Relaxed surfaces of V2B (I4/mcm)

Miller indices refer to the conventional cell with roughly a = 5.3 Å, c = 4.4 Å. A slab's termination, or an adsorbate's site, needn't be the most stable one. Unless it was free, the lattice is the bulk crystal's, which may come from another functional.

A (213) slab (18 B and 36 V atoms), relaxed in r2SCAN with the first 24 atoms held:
54
Lattice="4.3618 0 0 -1.1103 11.4565 0 0 0 25.7868" pbc="T T F"
B 2.776 6.64 10.707
V 0.595 7.274 10.814
V 2.775 0.858 11.027
V 3.886 4.679 11.012
V 0.595 9.719 11.225
B 2.776 10.354 11.332
B 3.886 2.611 11.957
V 1.705 3.245 12.063
V 0.635 0.65 12.261
V 2.775 8.285 12.277
V 1.705 5.69 12.474
B -0.476 6.325 12.581
B -0.476 10.038 13.206
V 1.705 10.673 13.312
V 3.886 4.256 13.526
V 0.635 8.078 13.51
V 2.815 1.661 13.724
B 0.635 2.296 13.83
B 0.635 6.01 14.455
V 2.815 6.644 14.561
V 0.634 0.227 14.775
V 1.745 4.049 14.759
V 2.815 9.089 14.973
B 0.635 9.723 15.079
V 0.843 1.442 7.371
V 2.868 10.372 7.617
B 0.721 10.94 7.777
B 1.786 3.163 8.373
V 3.943 3.818 8.38
V 2.888 1.257 8.518
V 0.673 8.925 8.549
V -0.45 6.347 8.784
B 1.773 6.958 8.997
B 1.651 10.682 9.446
V 1.699 4.916 9.635
V -0.518 11.29 9.563
V 2.825 8.734 9.741
V 0.569 2.309 9.995
B 2.73 2.928 10.03
B 1.791 1.979 15.757
V 3.952 2.598 15.791
V 0.586 7.629 16.046
V -0.434 5.073 16.224
V 1.711 11.447 16.151
B 1.76 5.681 16.34
B 1.638 9.406 16.79
V -0.501 10.016 17.003
V 2.737 7.438 17.238
V 1.633 3.65 17.268
V 0.578 1.089 17.407
B 2.735 1.743 17.414
B 2.689 5.424 18.01
V 0.543 5.991 18.17
V 3.677 3.465 18.416

A (312) slab (16 B and 32 V atoms), relaxed in r2SCAN with the first 20 atoms held:
48
Lattice="4.3618 0 0 0.0794 10.7001 0 0 0 24.836" pbc="T T F"
B 2.696 0.627 10.412
B 0.555 5.977 10.412
V 2.736 6.429 10.869
V 0.555 8.207 10.852
V 3.807 2.396 11.309
V 1.626 4.174 11.292
B 3.807 4.627 11.749
B 1.665 9.977 11.749
V 1.586 1.508 12.19
V 3.846 10.43 12.206
V 0.555 6.397 12.646
V 2.736 8.175 12.63
B 2.696 3.277 13.087
B 0.555 8.627 13.087
V 0.515 3.73 13.544
V 2.696 5.508 13.527
V 3.767 1.475 13.967
V 1.666 10.397 13.984
B 1.586 1.928 14.424
B 3.807 7.278 14.424
V 0.554 1.158 7.319
V 2.707 2.8 7.389
B 0.483 3.2 7.874
B 2.76 8.651 7.956
V 2.728 0.2 8.219
V 0.542 9.085 8.164
V 3.855 6.846 8.643
V 1.59 5.118 8.658
B 1.753 7.418 8.988
B 3.891 2.009 9.064
V 1.688 2.406 9.521
V 3.78 4.224 9.508
V 0.521 0.14 9.929
V 2.783 9.118 10.032
V 3.8 9.487 14.804
V 1.62 7.764 14.907
V 2.723 3.68 15.328
V 0.454 5.498 15.315
B 0.389 0.486 15.848
B 2.612 5.895 15.772
V 2.648 1.059 16.193
V 0.551 2.786 16.178
V 3.775 7.704 16.617
V 1.679 9.52 16.672
B 3.822 9.953 16.88
B 1.658 4.704 16.962
V 3.796 5.104 17.447
V 1.587 6.746 17.517

A (100) slab (20 B and 40 V atoms), relaxed in r2SCAN with the first 24 atoms held:
60
Lattice="5.3258 0 0 0 8.8026 0 0 0 27.8746" pbc="T T F"
V 3.54 0 11.729
V 1.786 2.201 11.729
V 3.54 4.401 11.729
V 1.786 6.602 11.729
B 0 1.1 12.606
B 0 3.301 12.606
B 0 5.502 12.606
B 0 7.702 12.606
V 1.786 0 13.482
V 3.54 2.201 13.482
V 1.786 4.401 13.482
V 3.54 6.602 13.482
V 4.449 0 14.392
V 0.877 2.201 14.392
V 4.449 4.401 14.392
V 0.877 6.602 14.392
B 2.663 1.1 15.269
B 2.663 3.301 15.269
B 2.663 5.502 15.269
B 2.663 7.702 15.269
V 0.877 0 16.145
V 4.449 2.201 16.145
V 0.877 4.401 16.145
V 4.449 6.602 16.145
B 0.094 0.836 7.556
B 0.093 7.965 7.557
V 1.934 0 8.203
V 3.617 2.233 8.188
V 1.886 4.401 8.209
V 3.617 6.57 8.188
V 0.888 2.247 8.994
V 0.888 6.556 8.995
V 4.355 0.001 9.201
V 4.4 4.401 9.155
B 2.65 1.278 9.942
B 2.673 3.176 9.945
B 2.674 5.627 9.945
B 2.651 7.524 9.942
V 0.913 0 10.797
V 4.483 2.209 10.812
V 0.913 4.401 10.788
V 4.484 6.593 10.812
V 1.75 2.201 17.077
V 3.505 4.41 17.063
V 1.75 6.602 17.086
V 3.505 8.794 17.063
B 0.013 0.922 17.933
B 0.012 3.479 17.933
B 5.315 5.377 17.93
B 5.315 7.827 17.93
V 3.634 2.2 18.674
V 3.589 6.602 18.72
V 1.775 4.448 18.879
V 1.775 8.756 18.881
V 0.729 2.201 19.672
V 4.372 4.434 19.687
V 0.777 6.602 19.665
V 4.372 8.77 19.686
B 2.569 1.365 20.318
B 2.57 3.038 20.318

A (321) slab (16 B and 32 V atoms), relaxed in r2SCAN with the first 18 atoms held:
48
Lattice="4.3618 0 0 1.1897 10.2193 0 0 0 25.3019" pbc="T T F"
V 0.515 0.363 10.798
B 2.776 8.579 10.901
V 0.555 3.168 11.02
V 2.696 2.005 11.481
B 1.665 6.813 11.601
V 2.736 4.809 11.703
V 3.846 7.05 12.199
B 4.917 5.047 12.301
V 3.886 9.854 12.42
V 1.665 8.692 12.881
B 3.807 3.28 13.001
V 0.515 1.277 13.103
V 1.626 3.517 13.599
B 2.696 1.514 13.701
V 1.666 6.322 13.821
V 3.806 5.159 14.282
B 2.776 9.967 14.401
V 3.846 7.964 14.504
V 3.749 2.246 7.405
V 3.966 5.168 7.604
B 2.807 7.042 7.57
V 4.95 7.43 7.968
B 1.861 5.673 8.063
V 3.847 0.063 8.376
V 2.837 9.033 8.647
V 1.668 1.579 8.811
B 0.416 3.454 8.881
V 2.656 3.903 9.294
B 3.848 1.979 9.523
V 2.832 6.716 9.708
V 4.943 5.488 9.999
B 2.651 0.057 10.255
V 4.97 8.326 10.286
V 3.754 0.001 15.016
B 1.711 8.27 15.047
V 3.781 2.839 15.303
V 1.53 1.611 15.594
B 4.876 6.348 15.778
V 1.706 4.423 16.008
B 3.946 4.873 16.421
V 2.694 6.747 16.491
V 2.714 9.513 16.655
V 4.877 8.264 16.926
B 2.501 2.654 17.239
V 3.773 0.896 17.334
B 1.555 1.285 17.731
V 0.396 3.158 17.698
V 4.975 6.081 17.897

A (411) slab (18 B and 36 V atoms), relaxed in r2SCAN with the first 20 atoms held:
54
Lattice="6.9091 0 0 -2.1529 7.2892 0 0 0 25.6245" pbc="T T F"
B 0.701 1.156 10.908
V 1.377 3.325 10.998
V 4.13 2.786 11.21
V 3.43 5.237 11.225
V -0.726 4.697 11.437
B -0.05 6.866 11.528
B 1.352 5.287 12.147
V 4.181 0.167 12.238
V 4.781 6.917 12.449
V 6.233 2.078 12.465
V 2.078 1.539 12.677
B 2.754 3.708 12.767
B 4.156 2.129 13.387
V 4.832 4.298 13.477
V 0.676 3.759 13.689
V -0.025 6.209 13.704
V 2.728 5.67 13.916
B 5.557 0.55 14.006
B 4.806 6.26 14.626
V 0.726 1.14 14.717
V 4.8 5.087 7.532
V 1.98 5.517 7.46
V 3.986 7.203 7.59
V -0.061 6.914 7.713
B 2.854 1.689 7.997
B 4.013 0.366 8.361
V 4.927 2.406 8.487
V 0.745 1.789 8.705
V -0.07 4.299 8.788
V 2.724 3.679 8.921
B 3.493 5.754 9.146
B 4.731 4.388 9.644
V -1.393 6.497 9.749
V 1.352 5.958 9.924
V 5.514 0.565 10.125
V 2.769 1.112 10.063
B -0.646 2.673 10.296
V 3.493 0.584 14.867
V 2.737 3.013 14.981
V 5.493 2.497 15.142
B -0.618 4.596 15.266
B 0.591 3.219 15.789
V 1.359 5.312 16.041
V 4.207 4.707 16.084
V 3.377 7.188 16.193
V -0.814 6.582 16.404
B 2.217 1.313 16.567
B 3.421 0.015 16.932
V 0.034 1.664 17.279
V 4.165 2.095 17.255
V -0.721 3.892 17.396
V 1.978 3.349 17.565
B 2.85 5.257 17.588
B 3.912 4.052 18.102

A (210) slab (18 B and 36 V atoms), relaxed in r2SCAN with the first 18 atoms held:
54
Lattice="4.4013 0 0 0 11.909 0 0 0 24.9009" pbc="T T F"
V 2.201 3.965 10.882
B 1.1 5.954 10.868
B 3.301 5.954 10.868
V 2.201 7.944 10.853
V 2.201 1.176 11.26
V 0 2.397 11.666
V 0 11.517 12.044
V 0 7.537 12.073
B 1.1 9.527 12.058
B 3.301 9.527 12.058
V 0 4.749 12.45
V 2.201 5.969 12.857
B 1.1 1.191 13.249
B 3.301 1.191 13.249
V 2.201 3.181 13.234
V 2.201 11.11 13.264
V 2.201 8.321 13.641
V 0 9.542 14.048
V 0 5.721 7.268
V 0 8.986 7.318
B 1.348 7.278 7.439
B 3.053 7.278 7.439
V 0 2.278 7.812
V 2.201 3.573 8.152
V 2.201 0.806 8.44
V 2.201 8.897 8.526
B 0.891 10.694 8.548
B 3.51 10.694 8.548
V 2.201 5.915 8.902
V 0 7.177 9.294
V 0 4.331 9.574
V 0 0.452 9.652
B 1.232 2.374 9.683
B 3.17 2.374 9.683
V 0 9.493 10.127
V 2.201 10.732 10.444
B 0.986 4.774 14.428
B 3.415 4.774 14.428
V 0 2.738 14.504
V 0 6.794 14.468
V 0 11.865 14.702
V 2.201 1.169 15.358
B 1.256 8.351 15.597
B 3.145 8.351 15.597
V 2.201 10.376 15.674
V 2.201 6.3 15.754
V 2.201 3.589 15.905
V 0 4.752 16.396
B 0.862 11.831 16.682
B 3.54 11.831 16.682
V 0 1.908 16.787
V 0 9.782 16.825
V 0 7.23 17.051
V 2.201 8.49 17.537

A (110) slab (8 B and 16 V atoms), relaxed in r2SCAN with the first 9 atoms held:
24
Lattice="4.3618 0 0 -2.1412 3.8001 0 0 0 28.3841" pbc="T T F"
B 0.555 0.95 11.689
B 1.665 2.85 11.689
V 2.736 0.95 12.332
V 0.555 2.225 13.572
V -1.586 3.476 13.572
V 2.736 0.95 14.812
B 0.555 0.95 15.455
B 1.665 2.85 15.455
V -0.515 2.85 16.098
V 2.736 0.95 7.356
B 0.555 0.95 8.001
B 1.665 2.85 8.001
V -0.515 2.85 8.483
V 3.8 0.328 9.811
V 1.672 1.572 9.811
V -0.515 2.85 11.039
V 3.805 0.325 17.33
V 1.667 1.575 17.33
V -0.515 2.85 18.585
B 0.555 0.95 19.193
B 1.665 2.85 19.193
V 2.736 0.95 19.981
V 0.554 2.225 20.987
V -1.585 3.475 20.987

A (323) slab (20 B and 40 V atoms), relaxed in r2SCAN with the first 24 atoms held:
60
Lattice="6.9091 0 0 -0.6508 8.6793 0 0 0 24.6007" pbc="T T F"
V -0.025 7.889 10.403
B 5.457 0.13 10.479
V 5.482 3.938 10.568
V -0.075 1.888 10.91
B -0.05 5.695 10.999
V 4.781 6.616 11.075
V 4.08 1.661 11.444
B 2.003 2.581 11.52
V 2.028 6.389 11.609
V 3.379 4.339 11.951
B 3.404 8.146 12.04
V 1.977 0.387 12.116
V 0.626 4.112 12.485
V 6.133 0.161 12.649
B 5.457 5.032 12.561
V -0.075 6.79 12.992
B 0.601 1.918 13.081
V 5.432 2.838 13.157
V 4.08 6.563 13.526
B 2.003 7.483 13.601
V 2.679 2.612 13.69
V 4.03 0.561 14.033
B 4.055 4.369 14.122
V 1.977 5.289 14.198
V 3.201 0.435 7.421
B 1.292 1.428 7.587
V 1.365 5.185 7.571
V 2.654 3.194 7.821
B 2.59 6.98 8.019
V 0.628 7.915 7.964
V -0.081 2.987 8.252
B 4.699 3.796 8.529
V 4.754 7.774 8.512
B 0.024 0.836 8.824
V 6.181 5.603 8.85
V 4.745 1.641 8.99
V 3.461 5.427 9.228
B 1.393 6.38 9.417
V 2.045 1.523 9.581
B 3.461 3.267 9.91
V 2.748 8.11 9.896
V 1.32 4.161 10.028
V 1.284 0.338 14.573
B 6.051 1.232 14.69
V 6.113 5.069 14.705
V 0.558 2.976 15.02
B 0.559 6.799 15.184
V 5.401 7.752 15.373
V 4.768 2.858 15.61
B 2.579 3.663 15.776
V 2.68 7.576 15.75
B 4.814 0.704 16.072
V 4.108 5.404 16.088
V 2.685 1.513 16.348
V 1.324 5.264 16.637
B 6.272 6.198 16.582
V -0.051 1.305 16.779
B 1.311 3.071 17.014
V 0.587 7.994 17.03
V 6.312 4.065 17.18

A (411) slab (18 B and 36 V atoms), relaxed in r2SCAN with the first 24 atoms held:
54
Lattice="6.9091 0 0 -2.1529 7.2892 0 0 0 25.6995" pbc="T T F"
B 0.701 1.156 10.681
V 1.377 3.325 10.771
V 4.13 2.786 10.983
V 3.43 5.237 10.998
V -0.726 4.697 11.21
B -0.05 6.866 11.3
B 1.352 5.287 11.92
V 4.181 0.167 12.011
V 6.233 2.078 12.238
V 4.781 6.917 12.222
V 2.078 1.539 12.449
B 2.754 3.708 12.54
B 4.156 2.129 13.16
V 4.832 4.298 13.25
V 0.676 3.759 13.462
V -0.025 6.209 13.477
V 2.728 5.67 13.689
B 5.557 0.55 13.779
B 4.806 6.26 14.399
V 0.726 1.14 14.489
V 3.479 0.6 14.701
V 2.779 3.051 14.717
V 5.532 2.512 14.928
B -0.701 4.681 15.019
V -0.118 7.07 7.548
V 3.74 7.177 7.612
B 2.807 1.783 7.781
B 3.946 0.524 8.145
V 4.883 2.458 8.304
V 0.708 1.813 8.496
V -0.145 4.267 8.61
V 2.68 3.704 8.705
B 3.597 5.701 8.976
B 4.711 4.368 9.456
V 1.395 5.997 9.548
V -1.332 6.504 9.487
V 5.507 0.535 9.858
V 2.757 1.148 9.859
B -0.66 2.668 10.091
B 0.66 3.169 15.609
V 4.152 4.689 15.84
V 1.402 5.302 15.841
B 2.199 1.469 16.244
V -0.821 6.622 16.213
V 3.361 7.129 16.152
B 3.313 0.136 16.724
V 4.229 2.133 16.994
V 0.145 1.57 17.089
V -0.708 4.024 17.204
V 2.026 3.379 17.395
B 2.963 5.313 17.554
B 4.102 4.054 17.918
V 1.016 5.949 18.087
V 4.874 6.056 18.152
